Relaxed surfaces of WTe2 (Pmn21)

Miller indices refer to the conventional cell with roughly a = 3.5 Å, b = 6.3 Å, c = 15.0 Å. A slab's termination, or an adsorbate's site, needn't be the most stable one. Unless it was free, the lattice is the bulk crystal's, which may come from another functional.

A (001) slab with H added as an adsorbate (1 H, 16 Te and 8 W atoms), relaxed in RPBE with the first 16 atoms held:
25
Lattice="-6.9995 0 0 -3.4997 -6.2783 0 0 0 26.1415" pbc="T T F"
Te -5.25 -2.069 4.874
Te -1.75 -2.069 4.874
Te -6.999 -5.163 5.492
Te -3.5 -5.163 5.492
W -6.999 -2.686 6.88
W -3.5 -2.686 6.88
W -5.25 -0.452 7.093
W -1.75 -0.452 7.093
Te -8.749 -4.254 8.481
Te -5.25 -4.254 8.481
Te -6.999 -1.07 9.1
Te -3.5 -1.07 9.1
Te -6.999 -4.21 14.542
Te -3.5 -4.21 14.542
Te -5.25 -1.116 15.161
Te -1.75 -1.116 15.161
W -8.65 -3.599 16.571
W -5.349 -3.6 16.57
W -7.002 -5.813 16.76
W -3.498 -5.809 16.762
Te -3.5 -2.044 17.911
Te -7 -2.002 18.205
Te -8.743 -5.2 18.778
Te -5.256 -5.199 18.776
H -3.498 -2.254 19.605

A (001) slab with H added as an adsorbate (1 H, 16 Te and 8 W atoms), relaxed in RPBE with the first 16 atoms held:
25
Lattice="-6.9995 0 0 -3.4997 -6.2783 0 0 0 26.1415" pbc="T T F"
Te -5.25 -2.069 4.874
Te -1.75 -2.069 4.874
Te -6.999 -5.163 5.492
Te -3.5 -5.163 5.492
W -6.999 -2.686 6.88
W -3.5 -2.686 6.88
W -5.25 -0.452 7.093
W -1.75 -0.452 7.093
Te -8.749 -4.254 8.481
Te -5.25 -4.254 8.481
Te -6.999 -1.07 9.1
Te -3.5 -1.07 9.1
Te -6.999 -4.21 14.542
Te -3.5 -4.21 14.542
Te -5.25 -1.116 15.161
Te -1.75 -1.116 15.161
W -5.25 -3.604 16.554
W -8.749 -3.543 16.585
W -7.175 -5.835 16.794
W -3.324 -5.835 16.794
H -5.25 -0.316 17.404
Te -6.976 -2.017 18.185
Te -3.523 -2.017 18.185
Te -5.25 -5.261 18.688
Te -8.749 -4.921 18.943

A (001) slab with H added as an adsorbate (1 H, 16 Te and 8 W atoms), relaxed in RPBE with the first 16 atoms held:
25
Lattice="-6.9995 0 0 -3.4997 -6.2783 0 0 0 26.1415" pbc="T T F"
Te -5.25 -2.069 4.874
Te -1.75 -2.069 4.874
Te -6.999 -5.163 5.492
Te -3.5 -5.163 5.492
W -6.999 -2.686 6.88
W -3.5 -2.686 6.88
W -5.25 -0.452 7.093
W -1.75 -0.452 7.093
Te -8.749 -4.254 8.481
Te -5.25 -4.254 8.481
Te -6.999 -1.07 9.1
Te -3.5 -1.07 9.1
Te -6.999 -4.21 14.542
Te -3.5 -4.21 14.542
Te -5.25 -1.116 15.161
Te -1.75 -1.116 15.161
W -8.685 -3.566 16.582
W -5.314 -3.566 16.582
W -6.999 -5.828 16.749
W -3.5 -5.86 16.766
H -3.5 -4.089 17.15
Te -6.999 -2.014 18.202
Te -3.5 -1.975 18.198
Te -8.718 -5.226 18.789
Te -5.281 -5.226 18.789

A (001) slab with OH added as an adsorbate (1 H, 1 O, 16 Te and 8 W atoms), relaxed in RPBE with the first 16 atoms held:
26
Lattice="-6.9995 0 0 -3.4997 -6.2783 0 0 0 26.1415" pbc="T T F"
Te -5.25 -2.069 4.874
Te -1.75 -2.069 4.874
Te -6.999 -5.163 5.492
Te -3.5 -5.163 5.492
W -6.999 -2.686 6.88
W -3.5 -2.686 6.88
W -5.25 -0.452 7.093
W -1.75 -0.452 7.093
Te -8.749 -4.254 8.481
Te -5.25 -4.254 8.481
Te -6.999 -1.07 9.1
Te -3.5 -1.07 9.1
Te -6.999 -4.21 14.542
Te -3.5 -4.21 14.542
Te -5.25 -1.116 15.161
Te -1.75 -1.116 15.161
W -8.845 -3.608 16.56
W -5.152 -3.592 16.575
W -6.956 -5.804 16.761
W -3.524 -5.81 16.761
Te -7.004 -2.044 17.859
Te -3.482 -1.994 18.203
Te -8.748 -5.216 18.757
Te -5.235 -5.181 18.795
O -6.93 -2.278 19.889
H -7.855 -2.227 20.2

A (001) slab with C added as an adsorbate (1 C, 16 Te and 8 W atoms), relaxed in RPBE with the first 12 atoms held:
25
Lattice="-6.9995 0 0 -3.4997 -6.2783 0 0 0 26.1415" pbc="T T F"
Te -5.25 -2.069 4.874
Te -1.75 -2.069 4.874
Te -6.999 -5.163 5.492
Te -3.5 -5.163 5.492
W -6.999 -2.686 6.88
W -3.5 -2.686 6.88
W -5.25 -0.452 7.093
W -1.75 -0.452 7.093
Te -8.749 -4.254 8.481
Te -5.25 -4.254 8.481
Te -6.999 -1.07 9.1
Te -3.5 -1.07 9.1
Te -3.514 -4.345 14.43
Te -7.003 -4.381 14.484
Te -5.291 -1.178 15.142
Te -1.715 -1.181 15.141
W -8.581 -3.568 16.589
W -5.418 -3.568 16.585
W -7.002 -5.954 16.696
W -3.505 -5.877 16.732
C -3.499 -3.664 16.689
Te -7.002 -2.025 18.283
Te -3.505 -2.006 18.322
Te -8.704 -5.294 18.757
Te -5.302 -5.292 18.757

A (001) slab with Cl added as an adsorbate (1 Cl, 16 Te and 8 W atoms), relaxed in RPBE with the first 12 atoms held:
25
Lattice="-6.9995 0 0 -3.4997 -6.2783 0 0 0 26.1415" pbc="T T F"
Te -5.25 -2.069 4.874
Te -1.75 -2.069 4.874
Te -6.999 -5.163 5.492
Te -3.5 -5.163 5.492
W -6.999 -2.686 6.88
W -3.5 -2.686 6.88
W -5.25 -0.452 7.093
W -1.75 -0.452 7.093
Te -8.749 -4.254 8.481
Te -5.25 -4.254 8.481
Te -6.999 -1.07 9.1
Te -3.5 -1.07 9.1
Te -7.199 -4.773 14.402
Te -3.7 -4.607 14.622
Te -5.517 -1.571 15.136
Te -1.882 -1.572 15.133
W -8.742 -4.052 16.521
W -5.657 -4.051 16.521
W -3.699 -0.023 16.694
W -3.702 -6.222 16.781
Te -3.7 -2.556 17.75
Te -7.2 -2.45 18.215
Te -8.906 -5.653 18.739
Te -5.495 -5.652 18.74
Cl -3.698 -2.728 20.226

A (010) slab with Te14 beyond the crystal's formula (46 Te and 16 W atoms), relaxed in r2SCAN+rVV10:
62
Lattice="6.9995 0 0 0 14.3831 0 0 0 31.5616" pbc="T T F"
Te 2.231 9.985 6.838
Te 6.909 13.133 7.632
Te 3.759 13.868 7.589
Te 6.617 10.372 7.735
Te 2.928 7.685 8.05
Te 1.811 1.414 8.641
Te 5.288 1.632 8.749
Te 6.699 7.688 10.137
W 6.94 14.369 10.202
W 3.658 0.024 10.317
Te 3.879 8.806 10.422
Te 1.81 12.459 10.715
Te 5.305 12.363 10.848
Te 1.706 5.696 11.204
Te 5.227 5.515 11.286
Te 0.026 2.149 11.868
Te 3.52 2.102 11.979
W 1.705 0.137 12.467
W 5.335 0.142 12.51
W 3.582 7.145 12.738
W 6.876 7.094 12.867
Te 1.705 9.058 13.272
Te 5.248 9.178 13.416
Te 0.026 12.872 14.014
Te 3.525 12.917 13.98
Te 3.491 5.017 14.459
Te 6.97 5.005 14.544
Te 1.743 1.395 14.999
Te 5.299 1.444 15.023
W 1.758 6.985 15.012
W 5.205 7.012 15.071
Te 3.45 8.635 16.538
W 3.544 14.203 16.491
W 6.991 14.176 16.55
Te 0.007 8.586 16.563
Te 1.78 12.196 17.017
Te 5.258 12.209 17.102
Te 1.724 5.681 17.548
Te 5.224 5.725 17.582
Te 3.501 1.986 18.145
Te 0.045 1.866 18.289
W 1.873 14.286 18.695
W 5.167 14.337 18.823
W 0.045 7.329 19.095
W 3.414 7.334 19.051
Te 5.229 9.293 19.583
Te 1.724 9.341 19.693
Te 3.522 12.706 20.276
Te 0.044 12.888 20.358
Te 3.444 5.171 20.714
Te 6.94 5.268 20.847
Te 4.871 1.615 21.139
W 5.092 7.216 21.244
Te 2.05 0.496 21.425
W 1.809 7.178 21.36
Te 3.461 8.824 22.812
Te 6.938 8.606 22.92
Te 5.821 0.493 23.512
Te 2.132 3.18 23.827
Te 1.84 5.941 23.93
Te 4.99 6.676 23.973
Te 6.519 2.794 24.724

A (010) slab with Te10 beyond the crystal's formula (42 Te and 16 W atoms), relaxed in r2SCAN+rVV10:
58
Lattice="6.9995 0 0 0 14.3831 0 0 0 31.1631" pbc="T T F"
Te 6.275 8.005 7.311
Te 3.483 8.761 7.509
Te 1.714 6.32 8.243
Te 5.201 5.68 8.621
Te 4.631 0.601 8.795
Te 0.591 13.68 9.921
W 3.578 7.464 10.023
W 6.749 7.425 10.056
Te 3.377 12.958 10.24
Te 1.649 9.345 10.532
Te 5.175 9.481 10.71
Te 1.753 1.713 11.026
Te 5.251 1.617 11.376
Te 3.502 5.24 11.6
Te 0.021 5.341 11.709
W 1.854 7.267 12.238
W 5.176 7.257 12.305
W 0.244 0.096 12.611
W 3.302 0.088 12.617
Te 5.3 12.613 13.109
Te 1.755 12.366 13.347
Te 0.002 8.798 13.804
Te 3.49 8.859 13.865
Te 0.036 2.252 14.268
Te 3.438 2.263 14.291
Te 1.799 5.916 14.735
W 5.234 0.307 14.786
Te 5.202 5.87 14.766
W 1.754 0.223 14.888
W 6.995 7.414 16.276
W 3.515 7.499 16.377
Te 3.547 13.062 16.397
Te 6.95 13.107 16.428
Te 1.714 9.444 16.895
Te 5.311 9.454 16.872
Te 5.259 1.667 17.299
Te 1.748 1.607 17.359
Te 6.994 5.175 17.816
Te 3.449 5.421 18.054
W 5.447 7.28 18.547
W 1.506 7.288 18.552
W 3.573 0.066 18.858
W 6.895 0.076 18.925
Te 1.729 12.532 19.455
Te 5.248 12.431 19.564
Te 3.498 8.809 19.787
Te 6.997 8.905 20.137
Te 3.575 2.289 20.453
Te 0.101 2.153 20.631
Te 5.373 5.767 20.923
W 2.001 0.234 21.107
W 5.172 0.273 21.14
Te 1.158 6.489 21.242
Te 4.119 7.792 22.369
Te 3.548 12.872 22.542
Te 0.035 13.511 22.92
Te 5.266 1.569 23.654
Te 2.474 0.813 23.852

A (010) slab with Te12 beyond the crystal's formula (44 Te and 16 W atoms), relaxed in r2SCAN+rVV10:
60
Lattice="6.9995 0 0 0 14.3831 0 0 0 31.1631" pbc="T T F"
Te 6.404 7.975 7.359
Te 3.594 8.723 7.568
Te 3.825 14.332 7.77
Te 6.2 1.189 8.306
Te 1.853 6.312 8.304
Te 5.331 5.678 8.701
W 6.89 7.432 10.115
W 3.708 7.472 10.097
Te 3.969 12.921 10.126
Te 0.189 13.536 10.093
Te 1.777 9.368 10.561
Te 5.315 9.49 10.739
Te 1.779 1.497 10.908
Te 5.273 2.089 11.145
Te 3.606 5.316 11.756
Te 0.136 5.356 11.788
W 1.912 7.322 12.308
W 3.838 0.233 12.37
W 5.337 7.307 12.381
W 6.813 0.302 12.551
Te 1.808 12.785 12.99
Te 5.348 12.536 13.228
Te 0.116 8.884 13.884
Te 3.593 8.94 13.88
Te 3.479 2.287 14.167
Te 6.953 2.396 14.266
W 1.677 0.397 14.742
W 5.268 0.344 14.822
Te 1.852 5.974 14.823
Te 5.361 5.969 14.887
Te 0.018 13.165 16.336
Te 3.449 13.162 16.278
W 0.174 7.571 16.402
W 3.572 7.55 16.355
Te 1.872 9.589 16.905
Te 5.374 9.478 16.993
Te 1.686 1.744 17.262
Te 5.205 1.695 17.31
Te 3.479 5.347 17.944
Te 0.019 5.59 18.166
W 2.005 7.492 18.615
W 3.378 0.109 18.784
W 4.993 7.431 18.787
W 0.051 0.126 18.85
Te 5.227 12.575 19.336
Te 1.697 12.464 19.431
Te 3.563 9.276 20.025
Te 0.05 8.693 20.261
Te 3.344 2.288 20.436
Te 6.85 2.168 20.598
W 4.956 0.243 21.028
Te 4.848 5.728 21.022
W 1.756 0.252 21.068
Te 1.637 6.339 21.071
Te 3.415 12.854 22.446
Te 2.628 8.366 22.868
Te 6.921 13.484 22.874
Te 5.003 7.119 23.39
Te 1.632 1.466 23.622
Te 4.48 0.747 23.797

A (010) slab with Te6 beyond the crystal's formula (38 Te and 16 W atoms), relaxed in r2SCAN+rVV10:
54
Lattice="6.9995 0 0 0 14.3831 0 0 0 31.1631" pbc="T T F"
Te 2.739 8.165 7.234
Te 6.93 8.897 7.463
Te 5.185 6.457 8.125
Te 1.677 5.817 8.467
W 0.054 7.533 9.939
W 3.216 7.513 9.963
Te 6.792 13.382 10.199
Te 2.252 0.385 10.371
Te 5.125 9.401 10.504
Te 1.631 9.553 10.672
Te 5.324 1.334 11.102
Te 0.008 5.256 11.458
Te 3.483 5.357 11.532
W 5.326 7.252 12.12
W 1.658 7.283 12.207
W 3.516 14.273 12.722
W 6.849 14.23 12.85
Te 1.712 12.336 13.317
Te 5.132 12.261 13.405
Te 3.496 8.754 13.756
Te 6.923 8.814 13.805
Te 3.533 2.153 14.202
Te 0.019 2.075 14.333
Te 5.279 5.799 14.575
Te 1.728 5.863 14.633
W 1.864 0.164 14.903
W 5.181 0.139 14.972
W 3.568 7.33 16.191
W 6.885 7.356 16.26
Te 0.022 13.055 16.53
Te 3.47 12.99 16.588
Te 1.731 9.267 16.83
Te 5.216 9.344 16.961
Te 1.826 1.623 17.358
Te 5.254 1.562 17.407
Te 0.038 5.144 17.846
Te 3.617 5.069 17.758
W 1.9 7.038 18.313
W 5.233 7.081 18.441
W 0.092 0.092 18.956
W 3.423 0.06 19.043
Te 5.266 12.549 19.631
Te 1.742 12.448 19.705
Te 3.425 8.526 20.061
Te 0.118 2.362 20.491
Te 3.625 2.209 20.659
Te 6.497 7.577 20.792
Te 1.957 6.191 20.964
W 1.696 0.342 21.225
W 5.534 0.322 21.2
Te 0.073 13.009 22.696
Te 3.564 13.648 23.038
Te 1.819 1.706 23.7
Te 6.01 0.973 23.93

A (010) slab with Te4 beyond the crystal's formula (20 Te and 8 W atoms), relaxed in r2SCAN+rVV10:
28
Lattice="3.4997 0 0 0 14.3831 0 0 0 31.1631" pbc="T T F"
Te 0 8.425 7.325
Te 1.75 6.172 8.215
W 0 7.445 9.989
Te 0 13.337 10.076
Te 1.75 9.407 10.55
Te 1.75 1.236 10.952
Te 0 5.236 11.535
W 1.75 7.205 12.187
W 0 14.342 12.733
Te 1.75 12.385 13.304
Te 0 8.757 13.762
Te 0 2.166 14.287
Te 1.75 5.828 14.661
W 1.75 0.196 14.929
W 0 7.388 16.234
Te 0 13.019 16.502
Te 1.75 9.357 16.877
Te 1.75 1.565 17.401
Te 0 5.193 17.859
W 1.75 7.151 18.43
W 0 0.014 18.976
Te 1.75 12.427 19.628
Te 0 8.427 20.211
Te 0 2.215 20.613
Te 1.75 6.145 21.087
W 1.75 0.254 21.174
Te 0 13.364 22.948
Te 1.75 1.234 23.838

A (010) slab with Te6 beyond the crystal's formula (38 Te and 16 W atoms), relaxed in r2SCAN+rVV10:
54
Lattice="6.9995 0 0 0 14.3831 0 0 0 31.1631" pbc="T T F"
Te 6.822 8.18 7.397
Te 2.295 6.881 7.589
Te 5.297 5.871 8.415
W 3.531 7.399 9.955
W 6.825 7.437 10.083
Te 0.001 13.312 10.069
Te 3.493 13.326 10.072
Te 1.701 9.345 10.472
Te 5.128 9.439 10.58
Te 5.249 1.207 10.945
Te 1.751 1.227 10.957
Te 3.51 5.185 11.499
Te 0.008 5.257 11.62
W 1.846 7.195 12.152
W 5.168 7.207 12.219
W 0.008 14.321 12.726
W 3.493 14.317 12.731
Te 1.747 12.355 13.3
Te 5.253 12.366 13.296
Te 6.998 8.701 13.75
Te 3.476 8.792 13.784
Te 0.011 2.144 14.281
Te 3.491 2.138 14.29
Te 1.779 5.816 14.646
Te 5.229 5.803 14.67
W 1.745 0.161 14.934
W 5.255 0.183 14.914
W 0.005 7.352 16.229
W 3.494 7.374 16.25
Te 3.521 12.994 16.493
Te 6.971 13.008 16.517
Te 1.739 9.336 16.882
Te 5.258 9.33 16.873
Te 1.751 1.51 17.413
Te 5.273 1.6 17.38
Te 0.003 5.163 17.863
Te 3.497 5.174 17.867
W 1.742 7.129 18.437
W 5.256 7.125 18.432
W 3.581 0.015 18.944
W 6.903 0.003 19.011
Te 1.742 12.448 19.543
Te 5.239 12.376 19.664
Te 3.5 8.398 20.218
Te 6.998 8.419 20.206
Te 3.621 2.247 20.583
Te 0.049 2.154 20.692
W 1.924 0.245 21.08
Te 1.749 6.121 21.094
Te 5.256 6.134 21.091
W 5.218 0.208 21.208
Te 3.452 13.062 22.749
Te 6.454 14.073 23.574
Te 1.928 0.989 23.766

A (010) slab with Te2 beyond the crystal's formula (18 Te and 8 W atoms), relaxed in r2SCAN+rVV10:
26
Lattice="3.4997 0 0 0 14.3831 0 0 0 29.7083" pbc="T T F"
Te 1.75 1.087 7.384
W 0 0.051 9.223
Te 0 8.468 9.351
Te 1.75 12.434 9.708
Te 1.75 6.182 10.229
Te 0 2.183 10.832
W 1.75 0.208 11.46
W 0 7.467 12.005
Te 1.75 9.428 12.567
Te 0 13.061 13.033
Te 0 5.265 13.564
Te 1.75 1.604 13.93
W 1.75 7.239 14.202
W 0 0.048 15.506
Te 0 8.796 15.778
Te 1.75 12.457 16.144
Te 1.75 5.869 16.675
Te 0 2.237 17.141
W 1.75 0.276 17.703
W 0 7.4 18.248
Te 1.75 9.375 18.877
Te 0 13.373 19.48
Te 0 5.243 20
Te 1.75 1.276 20.357
W 1.75 7.242 20.485
Te 0 8.278 22.324

A (010) slab with Te2 beyond the crystal's formula (34 Te and 16 W atoms), relaxed in r2SCAN+rVV10:
50
Lattice="6.9995 0 0 0 14.3831 0 0 0 29.3098" pbc="T T F"
Te 5.248 6.336 7.191
Te 1.748 6.391 7.167
W 3.442 7.39 9.024
W 6.935 7.388 9.025
Te 6.82 13.51 9.223
Te 2.248 0.524 9.448
Te 1.69 9.385 9.524
Te 5.193 9.385 9.52
Te 5.307 1.452 10.197
Te 3.475 5.255 10.625
Te 6.993 5.251 10.626
W 1.732 7.234 11.27
W 5.238 7.213 11.252
W 3.527 14.34 11.779
W 6.855 14.298 11.892
Te 1.717 12.383 12.308
Te 5.145 12.311 12.404
Te 3.494 8.741 12.838
Te 6.951 8.737 12.855
Te 3.525 2.172 13.321
Te 0.027 2.102 13.426
Te 5.254 5.766 13.712
Te 1.737 5.852 13.742
W 1.86 0.16 13.969
W 5.191 0.151 14.024
W 3.558 7.342 15.285
W 6.89 7.352 15.341
Te 0.013 13.044 15.568
Te 3.495 12.958 15.597
Te 1.723 9.294 15.884
Te 5.224 9.364 15.989
Te 1.798 1.546 16.454
Te 5.255 1.55 16.472
Te 3.604 5.119 16.906
Te 0.033 5.191 17.001
W 1.895 7.107 17.418
W 5.222 7.149 17.531
W 0.018 0.043 18.04
W 3.512 0.021 18.058
Te 1.757 12.443 18.684
Te 5.274 12.447 18.685
Te 3.443 8.644 19.113
Te 0.06 2.193 19.786
Te 3.556 2.193 19.79
Te 6.502 7.715 19.862
Te 1.929 6.319 20.086
W 1.814 0.197 20.285
W 5.308 0.199 20.286
Te 3.502 13.528 22.119
Te 0.002 13.582 22.143

A (010) slab (16 Te and 8 W atoms), relaxed in r2SCAN+rVV10:
24
Lattice="3.4997 0 0 0 14.3831 0 0 0 29.7083" pbc="T T F"
Te 1.75 1.479 7.452
W 0 0.315 9.217
Te 1.75 12.672 9.563
Te 1.75 5.889 10.249
Te 0 2.333 10.964
W 1.75 0.312 11.455
W 0 7.083 12.002
Te 1.75 9.117 12.326
Te 0 13.058 12.919
Te 0 5.08 13.77
Te 1.75 1.533 14.009
W 1.75 7.1 14.231
W 0 14.291 15.478
Te 0 8.724 15.699
Te 1.75 12.272 15.939
Te 1.75 5.866 16.789
Te 0 1.926 17.382
W 1.75 14.275 17.706
W 0 7.504 18.254
Te 1.75 9.524 18.744
Te 0 13.081 19.46
Te 0 5.48 20.146
W 1.75 7.507 20.492
Te 0 8.67 22.256

A (001) slab with C added as an adsorbate (1 C, 16 Te and 8 W atoms), relaxed in RPBE with the first 16 atoms held:
25
Lattice="-6.9995 0 0 -3.4997 -6.2783 0 0 0 26.1415" pbc="T T F"
Te -5.25 -2.069 4.874
Te -1.75 -2.069 4.874
Te -6.999 -5.163 5.492
Te -3.5 -5.163 5.492
W -6.999 -2.686 6.88
W -3.5 -2.686 6.88
W -5.25 -0.452 7.093
W -1.75 -0.452 7.093
Te -8.749 -4.254 8.481
Te -5.25 -4.254 8.481
Te -6.999 -1.07 9.1
Te -3.5 -1.07 9.1
Te -6.999 -4.21 14.542
Te -3.5 -4.21 14.542
Te -5.25 -1.116 15.161
Te -1.75 -1.116 15.161
W -8.75 -3.739 16.464
W -5.249 -3.558 16.613
W -6.881 -5.798 16.788
W -3.618 -5.798 16.788
C -1.749 -2.803 18.241
Te -6.855 -1.876 18.42
Te -3.644 -1.876 18.42
Te -8.749 -5.175 18.798
Te -5.25 -5.108 18.869
